Relaxed structures: Co(0001) on HfO2(001) (tetragonal zirconia structure)

The metal film is strained to fit the substrate, and the learned potential PET-MAD placed it. DFT then relaxed the substrate's upper half and the film's two nearest planes, with the rest of the film rigid.

The substrate's slab alone (20 Hf and 40 O atoms), relaxed in r2SCAN+rVV10:
60
Lattice="3.5686 3.5686 0 -7.1372 10.7058 0 0 0 28.29" pbc="T T F"
O -1.844 3.571 5.5
O 1.724 3.571 5.5
O -1.844 7.14 5.5
O -5.413 10.708 5.5
O -1.844 10.708 5.5
Hf -0.063 3.571 6.439
Hf 3.506 3.571 6.439
Hf -3.631 7.139 6.439
Hf -0.063 7.139 6.439
Hf -3.631 10.708 6.439
O -0.059 1.786 7.373
O -0.059 5.355 7.373
O -3.628 8.924 7.373
O -0.059 8.924 7.373
O -3.628 12.492 7.373
O -1.828 3.57 8.092
O 1.741 3.57 8.092
O -1.828 7.139 8.092
O -5.396 10.707 8.092
O -1.828 10.707 8.092
Hf -1.78 5.355 9.068
Hf 1.788 5.355 9.068
Hf -5.349 8.923 9.068
Hf -1.78 8.923 9.068
Hf -5.349 12.492 9.068
O 0 1.784 10.091
O -3.569 5.353 10.091
O 0 5.353 10.091
O -3.569 8.921 10.091
O -3.569 12.49 10.091
O -1.776 3.568 10.715
O 1.79 3.568 10.716
O -1.778 7.137 10.717
O -5.344 10.705 10.718
O -1.778 10.706 10.714
Hf 0.003 3.569 11.706
Hf -3.567 7.136 11.702
Hf 0.006 7.139 11.699
Hf -7.134 10.706 11.701
Hf -3.563 10.707 11.705
O 0.061 1.782 12.664
O -3.509 5.354 12.661
O 0.074 5.358 12.669
O -3.502 8.921 12.672
O -3.503 12.492 12.663
O -1.717 3.574 13.405
O 1.841 3.566 13.411
O -1.726 7.135 13.413
O -5.292 10.707 13.413
O -1.727 10.706 13.405
Hf -1.765 5.355 14.34
Hf 1.799 5.356 14.331
Hf -5.331 8.921 14.334
Hf -1.771 8.921 14.334
Hf -5.336 12.491 14.337
O 0.021 1.792 15.267
O -3.543 5.345 15.266
O 0.027 5.359 15.277
O -3.544 8.92 15.282
O -3.541 12.491 15.267

The substrate's slab alone (20 Hf and 40 O atoms), relaxed in r2SCAN+rVV10:
60
Lattice="3.5686 3.5686 0 -7.1372 10.7058 0 0 0 28.29" pbc="T T F"
O -1.844 3.571 5.5
O 1.724 3.571 5.5
O -1.844 7.14 5.5
O -5.413 10.708 5.5
O -1.844 10.708 5.5
Hf -0.063 3.571 6.439
Hf 3.506 3.571 6.439
Hf -3.631 7.139 6.439
Hf -0.063 7.139 6.439
Hf -3.631 10.708 6.439
O -0.059 1.786 7.373
O -0.059 5.355 7.373
O -3.628 8.924 7.373
O -0.059 8.924 7.373
O -3.628 12.492 7.373
O -1.828 3.57 8.092
O 1.741 3.57 8.092
O -1.828 7.139 8.092
O -5.396 10.707 8.092
O -1.828 10.707 8.092
Hf -1.78 5.355 9.068
Hf 1.788 5.355 9.068
Hf -5.349 8.923 9.068
Hf -1.78 8.923 9.068
Hf -5.349 12.492 9.068
O 0 1.784 10.091
O -3.569 5.353 10.091
O 0 5.353 10.091
O -3.569 8.921 10.091
O -3.569 12.49 10.091
O -1.785 3.568 10.707
O 1.784 3.568 10.707
O -1.785 7.137 10.707
O -5.354 10.705 10.707
O -1.785 10.705 10.707
Hf 0.002 3.564 11.695
Hf -3.566 7.133 11.695
Hf 0.002 7.133 11.695
Hf -3.566 10.701 11.695
Hf -3.566 14.27 11.695
O -0.025 1.78 12.658
O -0.025 5.348 12.658
O -3.594 8.917 12.658
O -0.025 8.917 12.658
O -3.594 12.486 12.658
O -1.825 3.564 13.403
O 1.744 3.564 13.403
O -1.825 7.132 13.403
O -5.393 10.701 13.403
O -1.825 10.701 13.403
Hf 1.733 1.78 14.329
Hf -1.835 5.348 14.329
Hf 1.733 5.348 14.329
Hf -5.404 8.917 14.329
Hf -1.835 8.917 14.329
O -0.048 1.78 15.264
O -0.048 5.348 15.264
O -3.616 8.917 15.264
O -0.048 8.917 15.264
O -3.616 12.485 15.264

The strained film alone (48 Co atoms), relaxed in r2SCAN+rVV10:
48
Lattice="3.5686 3.5686 0 -7.1372 10.7058 0 0 0 28.29" pbc="T T F"
Co 0.426 3.228 17.541
Co -1.954 3.823 17.541
Co 2.21 5.013 17.541
Co -0.169 5.607 17.541
Co -2.548 6.202 17.541
Co -0.764 7.987 17.541
Co -3.143 8.581 17.541
Co -5.522 9.176 17.541
Co -1.359 10.366 17.541
Co -3.738 10.96 17.541
Co -6.117 11.555 17.541
Co -4.333 13.339 17.541
Co 1.442 2.212 19.461
Co -0.937 2.806 19.461
Co 3.227 3.996 19.461
Co 0.847 4.591 19.461
Co -1.532 5.186 19.461
Co 0.253 6.97 19.461
Co -2.126 7.565 19.461
Co -4.505 8.159 19.461
Co -0.342 9.349 19.461
Co -2.721 9.944 19.461
Co -5.1 10.538 19.461
Co -3.316 12.323 19.461
Co 0.421 3.227 21.499
Co -1.958 3.822 21.499
Co 2.205 5.012 21.499
Co -0.174 5.606 21.499
Co -2.553 6.201 21.499
Co -0.769 7.985 21.499
Co -3.148 8.58 21.499
Co -5.527 9.175 21.499
Co -1.363 10.365 21.499
Co -3.742 10.959 21.499
Co -6.122 11.554 21.499
Co -4.337 13.338 21.499
Co 1.412 2.236 23.502
Co -0.967 2.831 23.502
Co 3.196 4.02 23.502
Co 0.817 4.615 23.502
Co -1.562 5.21 23.502
Co 0.223 6.994 23.502
Co -2.156 7.589 23.502
Co -4.536 8.184 23.502
Co -0.372 9.373 23.502
Co -2.751 9.968 23.502
Co -5.13 10.563 23.502
Co -3.346 12.347 23.502
